Relaxed crystal structures

BaSc4Fe2Sb2 (P4/mmm), relaxed in r2SCAN:
{"group": "P4/mmm", "cell": {"a": 4.61, "c": 10.509}, "sites": [["Ba", "1a", 0, 0, 0], ["Sc", "4i", 0, 0.5, 0.3516], ["Fe", "1b", 0, 0, 0.5], ["Fe", "1d", 0.5, 0.5, 0.5], ["Sb", "2h", 0.5, 0.5, 0.1747]]}

CsSc4Fe2Te2 (P4/mmm), relaxed in r2SCAN:
{"group": "P4/mmm", "cell": {"a": 4.604, "c": 11.461}, "sites": [["Cs", "1a", 0, 0, 0], ["Sc", "4i", 0, 0.5, 0.3663], ["Fe", "1b", 0, 0, 0.5], ["Fe", "1d", 0.5, 0.5, 0.5], ["Te", "2h", 0.5, 0.5, 0.199]]}

CsSc4FeIrTe2 (P4/mmm), relaxed in r2SCAN:
{"group": "P4/mmm", "cell": {"a": 4.594, "c": 11.497}, "sites": [["Cs", "1a", 0, 0, 0], ["Sc", "4i", 0, 0.5, 0.3667], ["Ir", "1b", 0, 0, 0.5], ["Fe", "1d", 0.5, 0.5, 0.5], ["Te", "2h", 0.5, 0.5, 0.1979]]}

CsSc4FeIrTe2 (P4/mmm), relaxed in PBEsol:
{"group": "P4/mmm", "cell": {"a": 4.417, "c": 11.649}, "sites": [["Cs", "1a", 0, 0, 0], ["Sc", "4i", 0, 0.5, 0.3655], ["Ir", "1b", 0, 0, 0.5], ["Fe", "1d", 0.5, 0.5, 0.5], ["Te", "2h", 0.5, 0.5, 0.1923]]}

CsSc4FeIrTe2 (P4/mmm), no spin, relaxed in r2SCAN:
{"group": "P4/mmm", "cell": {"a": 4.473, "c": 11.894}, "sites": [["Cs", "1a", 0, 0, 0], ["Sc", "4i", 0, 0.5, 0.368], ["Ir", "1b", 0, 0, 0.5], ["Fe", "1d", 0.5, 0.5, 0.5], ["Te", "2h", 0.5, 0.5, 0.1972]]}

CsSc4FePtTe2 (P4/mmm), relaxed in r2SCAN:
{"group": "P4/mmm", "cell": {"a": 4.607, "c": 11.544}, "sites": [["Cs", "1a", 0, 0, 0], ["Sc", "4i", 0, 0.5, 0.3656], ["Pt", "1b", 0, 0, 0.5], ["Fe", "1d", 0.5, 0.5, 0.5], ["Te", "2h", 0.5, 0.5, 0.1969]]}

RbSc4FeIrTe2 (P4/mmm), relaxed in r2SCAN:
{"group": "P4/mmm", "cell": {"a": 4.58, "c": 11.156}, "sites": [["Rb", "1a", 0, 0, 0], ["Sc", "4i", 0, 0.5, 0.3622], ["Ir", "1b", 0, 0, 0.5], ["Fe", "1d", 0.5, 0.5, 0.5], ["Te", "2h", 0.5, 0.5, 0.1878]]}

CsSc4FeOsTe2 (P4/mmm), relaxed in r2SCAN:
{"group": "P4/mmm", "cell": {"a": 4.601, "c": 11.471}, "sites": [["Cs", "1a", 0, 0, 0], ["Sc", "4i", 0, 0.5, 0.3672], ["Os", "1b", 0, 0, 0.5], ["Fe", "1d", 0.5, 0.5, 0.5], ["Te", "2h", 0.5, 0.5, 0.1989]]}

CsSc6Fe2Os2Te2 (P4/mmm), relaxed in r2SCAN:
{"group": "P4/mmm", "cell": {"a": 4.632, "c": 14.594}, "sites": [["Cs", "1a", 0, 0, 0], ["Sc", "4i", 0, 0.5, 0.2888], ["Sc", "2e", 0, 0.5, 0.5], ["Os", "2g", 0, 0, 0.3843], ["Fe", "2h", 0.5, 0.5, 0.4103], ["Te", "2h", 0.5, 0.5, 0.1554]]}

CsSc4FeOsTe2 (P4/mmm), relaxed in r2SCAN:
{"group": "P4/mmm", "cell": {"a": 4.49, "c": 11.982}, "sites": [["Cs", "1a", 0, 0, 0], ["Sc", "4i", 0, 0.5, 0.3712], ["Fe", "1b", 0, 0, 0.5], ["Os", "1d", 0.5, 0.5, 0.5], ["Te", "2h", 0.5, 0.5, 0.1977]]}

CsSc4FeOsTe2 (Pmm2), relaxed in r2SCAN:
{"group": "Pmm2", "cell": {"a": 4.548, "b": 11.747, "c": 9.069}, "sites": [["Cs", "1a", 0, 0, 0], ["Cs", "1a", 0, 0, 0.4989], ["Sc", "2g", 0, 0.3711, 0.2459], ["Sc", "2g", 0, 0.3668, 0.7522], ["Sc", "2h", 0.5, 0.3699, -0.007], ["Sc", "2h", 0.5, 0.3674, 0.5063], ["Fe", "1b", 0, 0.5, -0.002], ["Fe", "1d", 0.5, 0.5, 0.2491], ["Os", "1b", 0, 0.5, 0.4994], ["Os", "1d", 0.5, 0.5, 0.7511], ["Te", "2h", 0.5, 0.2068, 0.2487], ["Te", "2h", 0.5, 0.1903, 0.7502]]}

CsSc4FeOsTe2 (Cmmm), relaxed in r2SCAN:
{"group": "Cmmm", "cell": {"a": 9.226, "b": 9.063, "c": 12.052}, "sites": [["Cs", "2a", 0, 0, 0], ["Cs", "2b", 0.5, 0, 0], ["Sc", "8o", 0.3043, 0, 0.3586], ["Sc", "8n", 0, 0.2103, 0.3664], ["Fe", "4h", 0.1151, 0, 0.5], ["Os", "4f", 0.25, 0.25, 0.5], ["Te", "8m", 0.25, 0.25, 0.1961]]}
